Relaxed structures from a DFT study of N at the Σ9 (221)[1-10] symmetric tilt grain boundary in fcc Cu

They can include metastable forms and reference structures, such as a clean host or a free molecule. Learned potentials proposed many of the starting structures, and made any amorphous part.

A periodic cell (Cu160N), relaxed in r2SCAN with the first 24 atoms held:
161
Lattice="5.0567 7.5851 0 -5.0567 7.5851 0 0 0 24.3459" pbc="T T T"
Cu 0 0.867 0.545
Cu -2.528 8.452 0.545
Cu 0 8.452 0.545
Cu 2.528 8.452 0.545
Cu -1.264 2.915 1.049
Cu 1.264 2.915 1.049
Cu -1.264 10.5 1.049
Cu 1.264 10.5 1.049
Cu -2.529 5.087 1.557
Cu 0 5.087 1.557
Cu 2.529 5.087 1.557
Cu 0 12.672 1.557
Cu -3.793 8.88 22.789
Cu -1.264 8.88 22.789
Cu 1.264 8.88 22.789
Cu 3.793 8.88 22.789
Cu -2.529 6.708 23.297
Cu 0 6.707 23.297
Cu 2.529 6.708 23.297
Cu 0 14.293 23.297
Cu -1.264 4.66 23.801
Cu 1.264 4.66 23.801
Cu -1.264 12.245 23.801
Cu 1.264 12.245 23.801
Cu -3.79 7.142 2.212
Cu -1.262 7.14 2.207
Cu 1.267 7.138 2.21
Cu 3.796 7.14 2.209
Cu 0.004 1.672 2.857
Cu -2.522 9.257 2.856
Cu 0.008 9.255 2.852
Cu 2.532 9.255 2.852
Cu -1.259 3.803 3.379
Cu 1.268 3.807 3.386
Cu -1.26 11.388 3.378
Cu 1.269 11.39 3.379
Cu -2.521 5.898 3.976
Cu 0.005 5.899 3.979
Cu 2.537 5.899 3.979
Cu 0.005 13.483 3.977
Cu -3.784 7.99 4.611
Cu -1.253 7.989 4.608
Cu 1.274 7.987 4.612
Cu 3.8 7.988 4.61
Cu 0.008 2.527 5.19
Cu -2.518 10.113 5.19
Cu 0.008 10.112 5.178
Cu 2.539 10.112 5.179
Cu -1.249 4.638 5.756
Cu 1.275 4.641 5.765
Cu -1.257 12.223 5.757
Cu 1.275 12.225 5.753
Cu -2.51 6.731 6.378
Cu 0.018 6.729 6.386
Cu 2.538 6.729 6.387
Cu 0.01 14.316 6.381
Cu -3.78 8.838 6.972
Cu -1.246 8.827 6.979
Cu 1.278 8.83 6.969
Cu 3.801 8.827 6.981
Cu 0.014 3.376 7.545
Cu -2.514 10.959 7.545
Cu 0.01 10.954 7.523
Cu 2.546 10.954 7.522
Cu -1.241 5.48 8.149
Cu 1.282 13.04 8.137
Cu 1.282 5.48 8.161
Cu -1.252 13.066 8.151
Cu -2.466 7.54 8.772
Cu 0.027 7.556 8.795
Cu 2.537 7.558 8.796
Cu -0.027 15.126 8.78
Cu -1.26 2.113 9.325
Cu 1.282 2.158 9.336
Cu -1.229 9.695 9.324
Cu 1.283 9.689 9.296
Cu -2.494 4.22 9.879
Cu 0.021 4.256 9.916
Cu 2.551 4.255 9.914
Cu 0.009 11.806 9.879
N -3.769 7.959 10.164
Cu -1.217 6.269 10.643
Cu 1.286 6.302 10.627
Cu 3.785 6.27 10.646
Cu -3.773 6.107 10.732
Cu 0.051 8.501 11.157
Cu 2.532 8.502 11.158
Cu -0.072 0.969 11.398
Cu -2.4 8.55 11.39
Cu -1.274 3.03 11.62
Cu 1.291 3.052 11.637
Cu -1.203 10.613 11.618
Cu 1.29 10.589 11.59
Cu 0.012 6.729 12.73
Cu 2.541 6.728 12.731
Cu -2.497 6.643 12.778
Cu -0.007 14.226 12.777
Cu -1.228 4.663 13.294
Cu 1.277 4.698 13.29
Cu -1.275 12.246 13.291
Cu 1.277 12.226 13.265
Cu 0.015 2.486 13.71
Cu -2.507 10.069 13.71
Cu 0.023 10.058 13.715
Cu 2.541 10.06 13.716
Cu -3.779 8.018 14.384
Cu -1.26 8.023 14.395
Cu 1.278 8.015 14.415
Cu 3.817 8.023 14.393
Cu -2.522 5.895 15.08
Cu 0.009 5.917 15.069
Cu 2.544 5.917 15.068
Cu 0.018 13.479 15.08
Cu -1.253 3.753 15.578
Cu 1.277 3.759 15.572
Cu -1.251 11.338 15.577
Cu 1.276 11.332 15.575
Cu 0.015 1.673 16.167
Cu -2.521 9.257 16.168
Cu 0.007 9.251 16.17
Cu 2.545 9.252 16.17
Cu -3.784 7.175 16.812
Cu -1.258 7.172 16.813
Cu 1.274 7.171 16.822
Cu 3.804 7.172 16.813
Cu -2.521 5.035 17.385
Cu 0.009 5.038 17.381
Cu 2.538 5.038 17.38
Cu 0.009 12.621 17.386
Cu -1.255 2.929 17.958
Cu 1.273 2.93 17.957
Cu -1.257 10.514 17.958
Cu 1.272 10.509 17.954
Cu 0.006 0.848 18.584
Cu -2.522 8.432 18.585
Cu 0.005 8.431 18.587
Cu 2.537 8.432 18.587
Cu -3.787 6.324 19.166
Cu -1.257 6.323 19.166
Cu 1.271 6.321 19.168
Cu 3.798 6.324 19.166
Cu -2.524 4.193 19.734
Cu 0.006 4.194 19.735
Cu 2.534 4.194 19.734
Cu 0.006 11.778 19.734
Cu -1.26 2.106 20.365
Cu 1.268 2.105 20.364
Cu -1.261 9.691 20.365
Cu 1.268 9.69 20.365
Cu 0.003 0.015 20.966
Cu -2.525 7.6 20.967
Cu 0.004 7.599 20.968
Cu 2.532 7.6 20.968
Cu -1.262 5.464 21.491
Cu 1.267 5.464 21.492
Cu -1.261 13.049 21.49
Cu 1.267 13.05 21.491
Cu 0.002 3.347 22.134
Cu -2.528 10.932 22.135
Cu 0.001 10.932 22.136
Cu 2.53 10.932 22.135

A periodic cell (Cu159N), relaxed in r2SCAN with the first 24 atoms held:
160
Lattice="5.0567 7.5851 0 -5.0567 7.5851 0 0 0 24.3459" pbc="T T T"
Cu 0 0.867 0.545
Cu -2.528 8.452 0.545
Cu 0 8.452 0.545
Cu 2.528 8.452 0.545
Cu -1.264 2.915 1.049
Cu 1.264 2.915 1.049
Cu -1.264 10.5 1.049
Cu 1.264 10.5 1.049
Cu -2.529 5.087 1.557
Cu 0 5.087 1.557
Cu 2.529 5.087 1.557
Cu 0 12.672 1.557
Cu -3.793 8.88 22.789
Cu -1.264 8.88 22.789
Cu 1.264 8.88 22.789
Cu 3.793 8.88 22.789
Cu -2.529 6.708 23.297
Cu 0 6.707 23.297
Cu 2.529 6.708 23.297
Cu 0 14.293 23.297
Cu -1.264 4.66 23.801
Cu 1.264 4.66 23.801
Cu -1.264 12.245 23.801
Cu 1.264 12.245 23.801
Cu -3.791 7.149 2.22
Cu 1.267 7.149 2.222
Cu 3.795 7.148 2.223
Cu -1.263 7.151 2.228
Cu 0.005 1.688 2.863
Cu -2.523 9.274 2.866
Cu 0.005 9.274 2.865
Cu 2.535 9.273 2.862
Cu -1.259 3.829 3.389
Cu 1.269 3.826 3.39
Cu -1.259 11.409 3.392
Cu 1.27 11.41 3.391
Cu -2.525 5.921 3.998
Cu 0.006 5.922 3.998
Cu 2.534 5.919 3.997
Cu 0.006 13.503 3.996
Cu -3.784 8.019 4.625
Cu -1.256 8.023 4.635
Cu 1.273 8.018 4.624
Cu 3.802 8.019 4.625
Cu 0.009 2.567 5.198
Cu -2.517 10.148 5.208
Cu 0.008 10.147 5.208
Cu 2.538 10.152 5.198
Cu -1.255 4.681 5.782
Cu 1.274 4.672 5.787
Cu -1.254 12.254 5.787
Cu 1.273 12.257 5.788
Cu -2.516 6.779 6.411
Cu 0.011 6.78 6.41
Cu 2.541 6.77 6.4
Cu 0.012 14.354 6.4
Cu -3.783 8.881 6.991
Cu -1.252 8.884 7.019
Cu 1.282 8.88 6.991
Cu 3.807 8.882 6.99
Cu 0.008 3.422 7.57
Cu -2.518 11.003 7.586
Cu 0.016 11.002 7.587
Cu 2.548 11.007 7.569
Cu -1.248 5.542 8.185
Cu 1.275 5.535 8.176
Cu -1.247 13.103 8.173
Cu 1.285 13.117 8.177
Cu 0.016 0.035 8.796
Cu 2.549 7.62 8.794
Cu -2.512 7.65 8.831
Cu 0.017 7.652 8.83
Cu -1.246 2.134 9.343
Cu 1.273 2.152 9.343
Cu 1.29 9.736 9.343
Cu -1.248 9.786 9.389
Cu -2.495 4.296 9.944
Cu 0.01 4.298 9.947
Cu 2.539 4.301 9.958
Cu 0.029 11.881 9.962
Cu 3.813 6.341 10.564
Cu -3.754 6.37 10.589
Cu -1.243 6.377 10.599
Cu 1.267 6.378 10.587
Cu 0.041 0.879 11.226
Cu 2.539 8.466 11.225
Cu -2.482 8.567 11.27
Cu 0.001 8.577 11.275
Cu -1.234 2.943 11.62
Cu 1.245 3.014 11.606
Cu 1.346 10.603 11.604
N -1.254 9.831 12.226
Cu -1.249 11.808 12.183
Cu 2.59 6.517 12.684
Cu -2.533 6.61 12.694
Cu 0.034 6.611 12.693
Cu -0.032 14.104 12.684
Cu -1.25 4.617 13.267
Cu 1.299 4.603 13.304
Cu 1.259 12.188 13.303
Cu 0.013 2.44 13.725
Cu -2.531 9.995 13.694
Cu 0.038 9.995 13.685
Cu 2.552 10.025 13.724
Cu -3.808 7.933 14.341
Cu 1.308 7.933 14.342
Cu 3.807 7.946 14.334
Cu -1.249 7.917 14.389
Cu 2.563 5.837 15.025
Cu -2.523 5.856 15.048
Cu 0.02 5.857 15.047
Cu -0.009 13.421 15.023
Cu -1.252 11.301 15.493
Cu -1.252 3.718 15.577
Cu 1.286 3.697 15.566
Cu 1.269 11.281 15.564
Cu 0.007 1.615 16.139
Cu -2.523 9.203 16.13
Cu 0.017 9.204 16.128
Cu 2.545 9.2 16.14
Cu -3.787 7.126 16.784
Cu -1.255 7.13 16.797
Cu 1.278 7.126 16.785
Cu 3.803 7.123 16.776
Cu 2.542 4.994 17.348
Cu 0.007 12.577 17.346
Cu -2.522 4.999 17.37
Cu 0.012 5 17.37
Cu -1.254 2.889 17.939
Cu 1.27 2.888 17.944
Cu -1.256 10.476 17.918
Cu 1.277 10.472 17.942
Cu 0.006 0.809 18.563
Cu -2.524 8.399 18.564
Cu 0.01 8.399 18.564
Cu 2.537 8.394 18.564
Cu -3.789 6.292 19.148
Cu 1.274 6.293 19.148
Cu 3.8 6.29 19.142
Cu -1.257 6.294 19.155
Cu -2.521 4.168 19.724
Cu 0.005 4.168 19.724
Cu 2.535 4.168 19.713
Cu 0.006 11.753 19.712
Cu -1.261 9.669 20.347
Cu -1.261 2.081 20.352
Cu 1.267 2.082 20.356
Cu 1.269 9.667 20.356
Cu -5.054 7.58 20.956
Cu -2.525 7.584 20.957
Cu 0.005 7.583 20.957
Cu 2.534 7.58 20.957
Cu -1.261 5.453 21.486
Cu 1.268 5.451 21.481
Cu -1.26 13.036 21.481
Cu 1.268 13.036 21.481
Cu 0.001 3.34 22.127
Cu -2.527 10.927 22.123
Cu 0.001 10.927 22.122
Cu 2.53 10.925 22.126

A slab (Cu160N), relaxed in r2SCAN with the first 24 atoms held:
161
Lattice="5.0567 7.5851 0 -5.0567 7.5851 0 0 0 36.21" pbc="T T F"
Cu -3.795 8.882 16.549
Cu -1.267 8.882 16.549
Cu 1.262 8.882 16.549
Cu 3.79 8.882 16.549
Cu -2.531 6.708 17.066
Cu -0.002 6.707 17.066
Cu 2.526 6.708 17.066
Cu -0.002 14.293 17.066
Cu -1.267 4.665 17.564
Cu 1.262 4.665 17.564
Cu -1.267 12.25 17.564
Cu 1.262 12.25 17.564
Cu -0.002 0.872 18.65
Cu -2.531 8.457 18.65
Cu -0.002 8.457 18.65
Cu 2.526 8.457 18.65
Cu -1.267 2.915 19.148
Cu 1.262 2.915 19.148
Cu -1.267 10.5 19.148
Cu 1.262 10.5 19.148
Cu -2.531 5.089 19.665
Cu -0.002 5.089 19.665
Cu 2.526 5.089 19.665
Cu -0.002 12.674 19.665
Cu 0 6.75 6.49
Cu 2.532 6.75 6.489
Cu -2.53 7.021 6.466
N -3.791 8.557 6.524
Cu 0.003 14.608 6.465
Cu -1.281 4.705 6.946
Cu -1.246 12.289 6.945
Cu 1.265 4.629 6.958
Cu 1.265 12.363 6.958
Cu 0.009 2.4 7.248
Cu -2.534 9.983 7.243
Cu 0.006 10.189 7.498
Cu 2.523 10.189 7.498
Cu 1.266 8.109 8.107
Cu -1.189 8.089 8.198
Cu 3.721 8.089 8.198
Cu -3.791 8.038 8.375
Cu -2.506 5.931 8.753
Cu 0.016 5.91 8.753
Cu 2.514 5.911 8.752
Cu -0.02 13.517 8.752
Cu 1.265 3.717 9.24
Cu -1.223 3.753 9.247
Cu -1.304 11.338 9.247
Cu 1.265 11.4 9.301
Cu 0.014 9.306 9.946
Cu 2.516 9.306 9.945
Cu -0.02 1.702 9.984
Cu -2.506 9.288 9.985
Cu -1.256 7.174 10.545
Cu 1.265 7.187 10.52
Cu 3.785 7.174 10.543
Cu -3.794 7.158 10.6
Cu -2.516 5.042 11.092
Cu 0.006 5.04 11.078
Cu 2.522 5.039 11.076
Cu -0.013 12.627 11.091
Cu -1.269 2.959 11.715
Cu 1.264 2.954 11.713
Cu -1.26 10.543 11.714
Cu 1.265 10.545 11.714
Cu 0.003 8.441 12.331
Cu 2.526 8.441 12.33
Cu -0.007 0.85 12.354
Cu -2.522 8.434 12.354
Cu -3.792 6.314 12.92
Cu -1.261 6.323 12.902
Cu 1.264 6.326 12.888
Cu 3.791 6.322 12.902
Cu -2.53 4.207 13.486
Cu 0 4.21 13.479
Cu 2.527 4.21 13.479
Cu -0.001 11.793 13.485
Cu -1.267 2.115 14.122
Cu 1.263 2.112 14.121
Cu -1.263 9.699 14.122
Cu 1.263 9.697 14.12
Cu -0.002 0.014 14.724
Cu -2.529 7.599 14.725
Cu 0 7.6 14.716
Cu 2.526 7.6 14.715
Cu -1.265 5.47 15.246
Cu 1.263 5.473 15.241
Cu -1.266 13.056 15.246
Cu 1.263 13.053 15.255
Cu 0 3.355 15.89
Cu -2.531 10.94 15.889
Cu -0.001 10.938 15.89
Cu 2.527 10.939 15.89
Cu -3.793 7.145 20.326
Cu -1.265 7.145 20.326
Cu 1.263 7.144 20.323
Cu 3.791 7.145 20.325
Cu -0.001 1.678 20.968
Cu -2.53 9.263 20.968
Cu -0.002 9.263 20.967
Cu 2.527 9.263 20.967
Cu -1.264 3.81 21.492
Cu 1.264 3.809 21.494
Cu -1.265 11.395 21.493
Cu 1.263 11.396 21.493
Cu -2.528 5.901 22.097
Cu 0.001 5.901 22.097
Cu 2.528 5.901 22.097
Cu 0 13.486 22.097
Cu -3.793 7.996 22.729
Cu -1.264 7.996 22.728
Cu 1.264 7.995 22.726
Cu 3.792 7.996 22.728
Cu 0 2.537 23.304
Cu -2.528 10.122 23.304
Cu 0.001 10.122 23.302
Cu 2.529 10.123 23.302
Cu -1.264 4.641 23.884
Cu 1.264 4.64 23.885
Cu -1.264 12.226 23.884
Cu 1.264 12.226 23.884
Cu -2.528 6.733 24.503
Cu 0 6.733 24.503
Cu 2.528 6.733 24.503
Cu 0 14.318 24.504
Cu -3.792 8.848 25.094
Cu -1.264 8.848 25.093
Cu 1.265 8.848 25.092
Cu 3.793 8.848 25.093
Cu 0.001 3.382 25.678
Cu -2.527 10.967 25.678
Cu 0.001 10.967 25.677
Cu 2.53 10.967 25.677
Cu -1.262 5.468 26.287
Cu 1.266 5.469 26.287
Cu -1.262 13.053 26.287
Cu 1.266 13.053 26.287
Cu -2.527 7.577 26.876
Cu 0.002 7.577 26.875
Cu 2.53 7.577 26.876
Cu 0.002 15.162 26.876
Cu -1.262 2.126 27.44
Cu 1.266 2.126 27.44
Cu -1.262 9.711 27.439
Cu 1.266 9.711 27.439
Cu -2.526 4.263 28.107
Cu 0.002 4.263 28.107
Cu 2.53 4.263 28.108
Cu 0.002 11.848 28.107
Cu -3.791 6.337 28.669
Cu -1.262 6.337 28.669
Cu 1.266 6.337 28.67
Cu 3.795 6.337 28.67
Cu 0.002 0.837 29.223
Cu -2.527 8.422 29.223
Cu 0.002 8.422 29.222
Cu 2.53 8.422 29.223
Cu -1.262 2.908 29.733
Cu 1.266 2.908 29.734
Cu -1.262 10.493 29.733
Cu 1.266 10.494 29.733

A slab (Cu160N), relaxed in r2SCAN with the first 24 atoms held:
161
Lattice="5.0567 7.5851 0 -5.0567 7.5851 0 0 0 36.21" pbc="T T F"
Cu -3.795 8.882 16.549
Cu -1.267 8.882 16.549
Cu 1.262 8.882 16.549
Cu 3.79 8.882 16.549
Cu -2.531 6.708 17.066
Cu -0.002 6.707 17.066
Cu 2.526 6.708 17.066
Cu -0.002 14.293 17.066
Cu -1.267 4.665 17.564
Cu 1.262 4.665 17.564
Cu -1.267 12.25 17.564
Cu 1.262 12.25 17.564
Cu -0.002 0.872 18.65
Cu -2.531 8.457 18.65
Cu -0.002 8.457 18.65
Cu 2.526 8.457 18.65
Cu -1.267 2.915 19.148
Cu 1.262 2.915 19.148
Cu -1.267 10.5 19.148
Cu 1.262 10.5 19.148
Cu -2.531 5.089 19.665
Cu -0.002 5.089 19.665
Cu 2.526 5.089 19.665
Cu -0.002 12.674 19.665
Cu -2.525 6.641 6.395
Cu 0.037 6.676 6.456
Cu 2.531 6.721 6.476
Cu -0.03 14.262 6.454
N -2.527 8.453 6.722
Cu -1.272 4.621 6.972
Cu 1.262 4.651 6.989
Cu -1.258 12.236 6.987
Cu 1.276 12.207 6.971
Cu -2.526 10.175 7.402
Cu 2.53 10.126 7.548
Cu -0.03 2.571 7.557
Cu 0.034 10.157 7.556
Cu -3.832 8.061 8.101
Cu -1.221 8.064 8.099
Cu 1.278 8.053 8.12
Cu 3.783 8.053 8.12
Cu -2.527 5.906 8.768
Cu -0.002 5.924 8.768
Cu 2.53 5.915 8.772
Cu 0.004 13.509 8.767
Cu -1.259 3.795 9.344
Cu 1.277 3.784 9.32
Cu -1.275 11.369 9.319
Cu 1.26 11.38 9.343
Cu -0.004 1.68 9.932
Cu -2.527 9.273 9.927
Cu 0.007 9.264 9.931
Cu 2.53 9.277 9.937
Cu -3.8 7.181 10.529
Cu -1.258 7.18 10.53
Cu 1.267 7.176 10.532
Cu 3.789 7.176 10.531
Cu -2.529 5.066 11.118
Cu 0.003 5.059 11.119
Cu 2.528 5.058 11.116
Cu -0.004 12.644 11.117
Cu -1.265 2.948 11.718
Cu 1.263 2.945 11.704
Cu -1.264 10.53 11.703
Cu 1.264 10.533 11.717
Cu -0.004 0.852 12.331
Cu -2.529 8.433 12.322
Cu 0.002 8.436 12.331
Cu 2.528 8.437 12.325
Cu -3.794 6.332 12.912
Cu -1.262 6.333 12.912
Cu 1.261 6.333 12.91
Cu 3.795 6.333 12.91
Cu -2.529 4.211 13.486
Cu -0.001 4.205 13.484
Cu 2.528 4.208 13.481
Cu -0.001 11.791 13.484
Cu -1.267 2.11 14.119
Cu 1.263 2.111 14.113
Cu -1.266 9.696 14.113
Cu 1.265 9.695 14.119
Cu -0.001 0.019 14.722
Cu -2.53 7.604 14.717
Cu -0.003 7.604 14.723
Cu 2.526 7.601 14.72
Cu -1.264 5.471 15.25
Cu 1.263 5.471 15.246
Cu -1.266 13.057 15.246
Cu 1.261 13.056 15.249
Cu -0.001 3.353 15.888
Cu -2.53 10.937 15.889
Cu -0.001 10.938 15.888
Cu 2.527 10.94 15.888
Cu -3.793 7.145 20.326
Cu -1.266 7.145 20.326
Cu 1.264 7.145 20.324
Cu 3.792 7.145 20.324
Cu 0 1.678 20.968
Cu -2.53 9.263 20.968
Cu -0.002 9.263 20.968
Cu 2.527 9.263 20.967
Cu -1.265 3.81 21.493
Cu 1.264 3.81 21.493
Cu -1.265 11.395 21.493
Cu 1.263 11.395 21.493
Cu -2.528 5.901 22.097
Cu 0 5.902 22.096
Cu 2.529 5.901 22.098
Cu 0 13.486 22.097
Cu -3.793 7.996 22.729
Cu -1.265 7.996 22.729
Cu 1.264 7.996 22.727
Cu 3.792 7.996 22.727
Cu 0.001 2.537 23.303
Cu -2.528 10.123 23.303
Cu 0 10.123 23.303
Cu 2.529 10.123 23.302
Cu -1.264 4.641 23.884
Cu 1.264 4.641 23.884
Cu -1.264 12.226 23.884
Cu 1.264 12.226 23.884
Cu -2.528 6.733 24.504
Cu 0 6.734 24.503
Cu 2.528 6.734 24.503
Cu 0 14.319 24.503
Cu -3.792 8.848 25.093
Cu -1.264 8.848 25.093
Cu 1.264 8.848 25.093
Cu 3.793 8.848 25.093
Cu 0.001 3.383 25.678
Cu -2.527 10.968 25.678
Cu 0.001 10.968 25.678
Cu 2.529 10.968 25.677
Cu -1.262 5.469 26.287
Cu 1.266 5.469 26.287
Cu -1.262 13.054 26.287
Cu 1.266 13.054 26.287
Cu -2.527 7.577 26.876
Cu 0.001 7.578 26.876
Cu 2.53 7.577 26.876
Cu 0.001 15.163 26.876
Cu -1.263 2.127 27.44
Cu 1.266 2.127 27.44
Cu -1.262 9.712 27.44
Cu 1.266 9.712 27.44
Cu -2.527 4.264 28.107
Cu 0.001 4.264 28.107
Cu 2.53 4.264 28.107
Cu 0.001 11.849 28.107
Cu -3.791 6.338 28.67
Cu -1.263 6.338 28.669
Cu 1.266 6.338 28.669
Cu 3.794 6.338 28.67
Cu 0.001 0.838 29.223
Cu -2.527 8.423 29.223
Cu 0.001 8.423 29.223
Cu 2.53 8.423 29.223
Cu -1.263 2.91 29.733
Cu 1.265 2.91 29.734
Cu -1.263 10.495 29.733
Cu 1.265 10.495 29.733

A slab (Cu160N), relaxed in r2SCAN with the first 24 atoms held:
161
Lattice="5.0567 7.5851 0 -5.0567 7.5851 0 0 0 36.21" pbc="T T F"
Cu -3.795 8.882 16.549
Cu -1.267 8.882 16.549
Cu 1.262 8.882 16.549
Cu 3.79 8.882 16.549
Cu -2.531 6.708 17.066
Cu -0.002 6.707 17.066
Cu 2.526 6.708 17.066
Cu -0.002 14.293 17.066
Cu -1.267 4.665 17.564
Cu 1.262 4.665 17.564
Cu -1.267 12.25 17.564
Cu 1.262 12.25 17.564
Cu -0.002 0.872 18.65
Cu -2.531 8.457 18.65
Cu -0.002 8.457 18.65
Cu 2.526 8.457 18.65
Cu -1.267 2.915 19.148
Cu 1.262 2.915 19.148
Cu -1.267 10.5 19.148
Cu 1.262 10.5 19.148
Cu -2.531 5.089 19.665
Cu -0.002 5.089 19.665
Cu 2.526 5.089 19.665
Cu -0.002 12.674 19.665
N 1.269 5.891 5.609
Cu -0.084 6.788 6.404
Cu 2.619 6.792 6.404
Cu -2.551 6.735 6.502
Cu 0.03 14.321 6.501
Cu 1.267 4.561 6.869
Cu -1.286 4.633 7.005
Cu -1.236 12.22 7.004
Cu 1.268 12.219 6.999
Cu 2.533 10.124 7.55
Cu 0 2.532 7.554
Cu -2.522 10.117 7.554
Cu 0.001 10.126 7.55
Cu -3.789 8.066 8.146
Cu -1.27 8.059 8.126
Cu 1.267 8.054 8.115
Cu 3.805 8.059 8.127
Cu 0.011 5.925 8.742
Cu 2.524 5.926 8.741
Cu -2.521 5.922 8.779
Cu 0 13.507 8.778
Cu -1.26 3.785 9.336
Cu 1.266 3.795 9.293
Cu -1.264 11.371 9.335
Cu 1.267 11.368 9.339
Cu 0.004 1.684 9.949
Cu -2.525 9.27 9.948
Cu 0.007 9.259 9.93
Cu 2.528 9.259 9.93
Cu -3.79 7.176 10.542
Cu -1.255 7.173 10.537
Cu 1.267 7.172 10.537
Cu 3.788 7.172 10.536
Cu -2.527 5.056 11.12
Cu 0.005 5.056 11.101
Cu 2.525 5.056 11.101
Cu 0.001 12.641 11.119
Cu -1.265 2.942 11.711
Cu 1.267 2.952 11.708
Cu -1.259 10.528 11.71
Cu 1.266 10.528 11.713
Cu 0 0.848 12.332
Cu -2.526 8.433 12.332
Cu 0.002 8.435 12.334
Cu 2.528 8.435 12.335
Cu -3.791 6.33 12.914
Cu -1.261 6.329 12.908
Cu 1.265 6.329 12.908
Cu 3.793 6.329 12.908
Cu -2.527 4.205 13.487
Cu -0.001 4.207 13.478
Cu 2.531 4.207 13.477
Cu 0.001 11.79 13.486
Cu -1.263 2.11 14.119
Cu 1.264 2.109 14.112
Cu -1.266 9.695 14.119
Cu 1.264 9.696 14.12
Cu -0.002 0.017 14.722
Cu -2.529 7.602 14.723
Cu 0 7.602 14.722
Cu 2.528 7.602 14.722
Cu -1.265 5.472 15.247
Cu 1.264 5.468 15.244
Cu -1.263 13.057 15.247
Cu 1.264 13.055 15.247
Cu 0 3.354 15.885
Cu -2.531 10.94 15.884
Cu -0.002 10.938 15.891
Cu 2.528 10.938 15.892
Cu -3.795 7.144 20.323
Cu -1.266 7.145 20.325
Cu 1.262 7.145 20.325
Cu 3.79 7.145 20.325
Cu -0.003 1.678 20.967
Cu -2.531 9.263 20.967
Cu -0.002 9.263 20.967
Cu 2.525 9.263 20.967
Cu -1.267 3.81 21.493
Cu 1.261 3.809 21.492
Cu -1.267 11.395 21.493
Cu 1.261 11.395 21.494
Cu -2.531 5.901 22.096
Cu -0.003 5.901 22.098
Cu 2.525 5.9 22.098
Cu -0.003 13.486 22.096
Cu -3.796 7.995 22.727
Cu -1.268 7.995 22.728
Cu 1.26 7.995 22.728
Cu 3.788 7.995 22.727
Cu -0.004 2.537 23.302
Cu -2.532 10.122 23.303
Cu -0.004 10.122 23.303
Cu 2.525 10.122 23.302
Cu -1.269 4.64 23.885
Cu 1.26 4.639 23.884
Cu -1.269 12.225 23.885
Cu 1.26 12.225 23.885
Cu -2.533 6.733 24.503
Cu -0.005 6.732 24.503
Cu 2.523 6.732 24.503
Cu -0.005 14.318 24.503
Cu -3.798 8.847 25.093
Cu -1.27 8.847 25.093
Cu 1.259 8.847 25.092
Cu 3.788 8.846 25.093
Cu -0.005 3.381 25.678
Cu -2.533 10.966 25.678
Cu -0.005 10.966 25.678
Cu 2.524 10.966 25.677
Cu -1.269 5.468 26.287
Cu 1.26 5.467 26.287
Cu -1.268 13.053 26.287
Cu 1.26 13.052 26.287
Cu -2.533 7.576 26.876
Cu -0.004 7.576 26.875
Cu 2.523 7.576 26.875
Cu -0.005 15.161 26.875
Cu -1.269 2.124 27.439
Cu 1.259 2.125 27.44
Cu -1.269 9.71 27.44
Cu 1.26 9.709 27.439
Cu -2.534 4.261 28.107
Cu -0.005 4.262 28.108
Cu 2.523 4.262 28.108
Cu -0.006 11.846 28.107
Cu -3.798 6.335 28.669
Cu -1.27 6.336 28.669
Cu 1.258 6.336 28.669
Cu 3.787 6.336 28.669
Cu -0.006 0.836 29.222
Cu -2.534 8.421 29.223
Cu -0.006 8.421 29.224
Cu 2.522 8.421 29.223
Cu -1.271 2.906 29.733
Cu 1.258 2.907 29.734
Cu -1.271 10.492 29.735
Cu 1.258 10.491 29.733
